Relaxed crystal structures

YMn2B2 (I4/mmm), no spin, relaxed in r2SCAN:
{"group": "I4/mmm", "cell": {"a": 3.443, "c": 10.061}, "sites": [["Y", "2a", 0, 0, 0], ["Mn", "4d", 0, 0.5, 0.25], ["B", "4e", 0, 0, 0.3664]]}

MgMn2B2 (P4/mbm), relaxed in r2SCAN:
{"group": "P4/mbm", "cell": {"a": 5.888, "c": 3.023}, "sites": [["Mg", "2a", 0, 0, 0], ["Mn", "4h", 0.1795, 0.6795, 0.5], ["B", "4g", 0.3957, 0.8957, 0]]}

Mn2BeB2 (Immm), relaxed in r2SCAN:
{"group": "Immm", "cell": {"a": 6.256, "b": 4.148, "c": 3.087}, "sites": [["Be", "2a", 0, 0, 0], ["Mn", "4f", 0.2031, 0.5, 0], ["B", "4h", 0, 0.2861, 0.5]]}

Mn2BeB2 (I41/amd), relaxed in r2SCAN:
{"group": "I4_1/amd", "origin": 1, "cell": {"a": 2.871, "c": 20.22}, "sites": [["Be", "4a", 0, 0, 0], ["Mn", "8e", 0, 0, 0.4338], ["B", "8e", 0, 0, 0.1007]]}
